Relaxed structures from a DFT study of these cases:
- a parallel bilayer of WS2 in AbA BcB stacking; at +1% biaxial strain, sites lettered from the bottom, anions in capitals
- a parallel bilayer of WS2 midway between AbA BcB and AbA CaC stacking; at +1% biaxial strain, sites lettered from the bottom, anions in capitals
- a parallel bilayer of WS2 in AbA AbA stacking; at +1% biaxial strain, sites lettered from the bottom, anions in capitals
- a parallel bilayer of WS2 sliding from AbA BcB to AbA CaC stacking; at +1% biaxial strain, sites lettered from the bottom, anions in capitals
- a parallel bilayer of WS2 with its upper layer shifted 1/6 of the cell's long diagonal from AbA AbA stacking; at +1% biaxial strain, sites lettered from the bottom, anions in capitals
- a parallel bilayer of WS2 with its upper layer shifted 5/12 of the cell's long diagonal from AbA AbA stacking; at +1% biaxial strain, sites lettered from the bottom, anions in capitals

They can include metastable forms, forms that only their symmetry keeps from distorting, and reference structures, such as a clean host or a free molecule. Many lattices were held, and may come from another functional.

A free-standing sheet (4 S and 2 W atoms), relaxed in r2SCAN+rVV10:
6
Lattice="2.7757 -1.6025 0 2.7757 1.6025 0 0 0 24" pbc="T T F"
S 0 0 7.029
W 1.85 0 8.583
S 0 0 10.137
S 0 0 13.863
W 1.85 0 15.417
S 0 0 16.971

A free-standing sheet (4 S and 2 W atoms), relaxed in r2SCAN+rVV10 with the layers' lateral shift held:
6
Lattice="2.7757 -1.6025 0 2.7757 1.6025 0 0 0 24" pbc="T T F"
S 0.002 0 7.157
W 1.851 0 8.711
S 5.549 0 10.265
S 0.928 0 13.735
W 2.775 0 15.289
S 0.923 0 16.843

A free-standing sheet (4 S and 2 W atoms), relaxed in r2SCAN+rVV10:
6
Lattice="2.7757 -1.6025 0 2.7757 1.6025 0 0 0 24" pbc="T T F"
S 0 0 7.33
W 1.85 0 8.884
S 0 0 10.438
S 1.85 0 13.562
W 3.701 0 15.115
S 1.85 0 16.67

A free-standing sheet (4 S and 2 W atoms), relaxed in r2SCAN+rVV10 with the layers' lateral shift held:
6
Lattice="2.7757 -1.6025 0 2.7757 1.6025 0 0 0 24" pbc="T T F"
S 5.55 0 7.3
W 1.85 0 8.854
S 0.001 0 10.408
S 2.312 0 13.592
W 4.164 0 15.146
S 2.314 0 16.7

A free-standing sheet (4 S and 2 W atoms), relaxed in r2SCAN+rVV10 with the layers' lateral shift held:
6
Lattice="2.7757 -1.6025 0 2.7757 1.6025 0 0 0 24" pbc="T T F"
S 0 0 7.277
W 1.851 0 8.831
S 0 0 10.385
S 2.776 0 13.615
W 4.626 0 15.169
S 2.775 0 16.723

A free-standing sheet (2 S and 1 W atoms), relaxed in r2SCAN+rVV10:
3
Lattice="2.7757 -1.6025 0 2.7757 1.6025 0 0 0 24" pbc="T T F"
S 0 0 10.446
W 1.85 0 12
S 0 0 13.554

A free-standing sheet (2 S and 1 W atoms), relaxed in r2SCAN+rVV10:
3
Lattice="2.7562 -1.6025 0 2.7562 1.6025 0 0 0 18" pbc="T T F"
S 5.512 0 7.442
W 1.839 0 9
S 5.512 0 10.558

A free-standing sheet (2 S and 1 W atoms), relaxed in r2SCAN+rVV10:
3
Lattice="2.7951 -1.6025 0 2.7951 1.6025 0 0 0 18" pbc="T T F"
S 0.001 0 7.45
W 1.862 0 9
S 0.001 0 10.55

A free-standing sheet (4 S and 2 W atoms), relaxed in rev-vdW-DF2:
6
Lattice="2.7729 -1.6009 0 2.7729 1.6009 0 0 0 24" pbc="T T F"
S 0 0 7.042
W 1.849 0 8.609
S 0 0 10.177
S 0 0 13.823
W 1.849 0 15.391
S 0 0 16.958

A free-standing sheet (4 S and 2 W atoms), relaxed in rev-vdW-DF2 with the layers' lateral shift held:
6
Lattice="2.7729 -1.6009 0 2.7729 1.6009 0 0 0 24" pbc="T T F"
S 0.003 0 7.162
W 1.849 0 8.729
S 5.543 0 10.297
S 0.927 0 13.703
W 2.773 0 15.271
S 0.922 0 16.838

A free-standing sheet (4 S and 2 W atoms), relaxed in rev-vdW-DF2:
6
Lattice="2.7729 -1.6009 0 2.7729 1.6009 0 0 0 24" pbc="T T F"
S 0 0 7.345
W 1.849 0 8.912
S 0 0 10.48
S 1.849 0 13.52
W 3.697 0 15.088
S 1.849 0 16.655

A free-standing sheet (4 S and 2 W atoms), relaxed in rev-vdW-DF2 with the layers' lateral shift held:
6
Lattice="2.7729 -1.6009 0 2.7729 1.6009 0 0 0 24" pbc="T T F"
S 5.544 0 7.314
W 1.849 0 8.881
S 0.002 0 10.449
S 2.31 0 13.551
W 4.16 0 15.119
S 2.312 0 16.686

A free-standing sheet (4 S and 2 W atoms), relaxed in rev-vdW-DF2 with the layers' lateral shift held:
6
Lattice="2.7729 -1.6009 0 2.7729 1.6009 0 0 0 24" pbc="T T F"
S 0 0 7.289
W 1.849 0 8.856
S 0 0 10.424
S 2.773 0 13.576
W 4.622 0 15.144
S 2.773 0 16.711

A free-standing sheet (2 S and 1 W atoms), relaxed in rev-vdW-DF2:
3
Lattice="2.7729 -1.6009 0 2.7729 1.6009 0 0 0 24" pbc="T T F"
S 0 0 10.433
W 1.849 0 12
S 0 0 13.567

A free-standing sheet (2 S and 1 W atoms), relaxed in rev-vdW-DF2:
3
Lattice="2.7535 -1.6009 0 2.7535 1.6009 0 0 0 18" pbc="T T F"
S 5.506 0 7.429
W 1.837 0 9
S 5.506 0 10.571

A free-standing sheet (2 S and 1 W atoms), relaxed in rev-vdW-DF2:
3
Lattice="2.7923 -1.6009 0 2.7923 1.6009 0 0 0 18" pbc="T T F"
S 0.001 0 7.437
W 1.86 0 9
S 0.001 0 10.563

A free-standing sheet (4 S and 2 W atoms), relaxed in optB86b-vdW:
6
Lattice="2.7713 -1.6 0 2.7713 1.6 0 0 0 24" pbc="T T F"
S 0 0 7.038
W 1.848 0 8.606
S 0 0 10.175
S 0 0 13.825
W 1.848 0 15.394
S 0 0 16.962

A free-standing sheet (4 S and 2 W atoms), relaxed in optB86b-vdW with the layers' lateral shift held:
6
Lattice="2.7713 -1.6 0 2.7713 1.6 0 0 0 24" pbc="T T F"
S 0.002 0 7.154
W 1.848 0 8.722
S 5.54 0 10.291
S 0.926 0 13.709
W 2.771 0 15.278
S 0.922 0 16.846

A free-standing sheet (4 S and 2 W atoms), relaxed in optB86b-vdW:
6
Lattice="2.7713 -1.6 0 2.7713 1.6 0 0 0 24" pbc="T T F"
S 0 0 7.336
W 1.848 0 8.903
S 0 0 10.472
S 1.848 0 13.528
W 3.695 0 15.096
S 1.848 0 16.664

A free-standing sheet (4 S and 2 W atoms), relaxed in optB86b-vdW with the layers' lateral shift held:
6
Lattice="2.7713 -1.6 0 2.7713 1.6 0 0 0 24" pbc="T T F"
S 5.541 0 7.303
W 1.847 0 8.871
S 0.001 0 10.44
S 2.308 0 13.561
W 4.157 0 15.129
S 2.31 0 16.697

A free-standing sheet (4 S and 2 W atoms), relaxed in optB86b-vdW with the layers' lateral shift held:
6
Lattice="2.7713 -1.6 0 2.7713 1.6 0 0 0 24" pbc="T T F"
S 0 0 7.277
W 1.848 0 8.845
S 0 0 10.414
S 2.772 0 13.586
W 4.619 0 15.155
S 2.771 0 16.723

A free-standing sheet (2 S and 1 W atoms), relaxed in optB86b-vdW:
3
Lattice="2.7713 -1.6 0 2.7713 1.6 0 0 0 24" pbc="T T F"
S 0 0 10.432
W 1.848 0 12
S 0 0 13.568

A free-standing sheet (2 S and 1 W atoms), relaxed in optB86b-vdW:
3
Lattice="2.7519 -1.6 0 2.7519 1.6 0 0 0 18" pbc="T T F"
S 5.503 0 7.428
W 1.836 0 9
S 5.503 0 10.572

A free-standing sheet (2 S and 1 W atoms), relaxed in optB86b-vdW:
3
Lattice="2.7907 -1.6 0 2.7907 1.6 0 0 0 18" pbc="T T F"
S 0.001 0 7.436
W 1.859 0 9
S 0.001 0 10.564

A free-standing sheet (4 S and 2 W atoms), relaxed in LDA:
6
Lattice="2.7385 -1.5811 0 2.7385 1.5811 0 0 0 24" pbc="T T F"
S 0 0 7.056
W 1.826 0 8.609
S 0 0 10.163
S 0 0 13.837
W 1.826 0 15.391
S 0 0 16.944

A free-standing sheet (4 S and 2 W atoms), relaxed in LDA with the layers' lateral shift held:
6
Lattice="2.7385 -1.5811 0 2.7385 1.5811 0 0 0 24" pbc="T T F"
S 0.002 0 7.201
W 1.826 0 8.754
S 5.475 0 10.308
S 0.915 0 13.692
W 2.738 0 15.246
S 0.911 0 16.799

A free-standing sheet (4 S and 2 W atoms), relaxed in LDA:
6
Lattice="2.7385 -1.5811 0 2.7385 1.5811 0 0 0 24" pbc="T T F"
S 0 0 7.434
W 1.826 0 8.987
S 0 0 10.542
S 1.826 0 13.459
W 3.651 0 15.013
S 1.826 0 16.566

A free-standing sheet (4 S and 2 W atoms), relaxed in LDA with the layers' lateral shift held:
6
Lattice="2.7385 -1.5811 0 2.7385 1.5811 0 0 0 24" pbc="T T F"
S 5.476 0 7.392
W 1.826 0 8.945
S 0.002 0 10.499
S 2.281 0 13.501
W 4.108 0 15.055
S 2.283 0 16.608

A free-standing sheet (4 S and 2 W atoms), relaxed in LDA with the layers' lateral shift held:
6
Lattice="2.7385 -1.5811 0 2.7385 1.5811 0 0 0 24" pbc="T T F"
S 0 0 7.361
W 1.826 0 8.914
S 0 0 10.468
S 2.739 0 13.532
W 4.564 0 15.086
S 2.738 0 16.639

A free-standing sheet (2 S and 1 W atoms), relaxed in LDA:
3
Lattice="2.7385 -1.5811 0 2.7385 1.5811 0 0 0 24" pbc="T T F"
S 0 0 10.447
W 1.826 0 12
S 0 0 13.553

A free-standing sheet (2 S and 1 W atoms), relaxed in LDA:
3
Lattice="2.7194 -1.5811 0 2.7194 1.5811 0 0 0 18" pbc="T T F"
S 5.438 0 7.443
W 1.814 0 9
S 5.438 0 10.557

A free-standing sheet (2 S and 1 W atoms), relaxed in LDA:
3
Lattice="2.7577 -1.5811 0 2.7577 1.5811 0 0 0 18" pbc="T T F"
S 0.001 0 7.451
W 1.837 0 9
S 0.001 0 10.549

A free-standing sheet (4 S and 2 W atoms), relaxed in r2SCAN+rVV10 with the layers' lateral shift held:
6
Lattice="2.7757 -1.6025 0 2.7757 1.6025 0 0 0 24" pbc="T T F"
S 2.776 1.6 7.224
W 1.851 0 8.778
S 2.776 -1.599 10.332
S 2.776 0.398 13.668
W 4.626 0.401 15.222
S 2.776 0.403 16.776
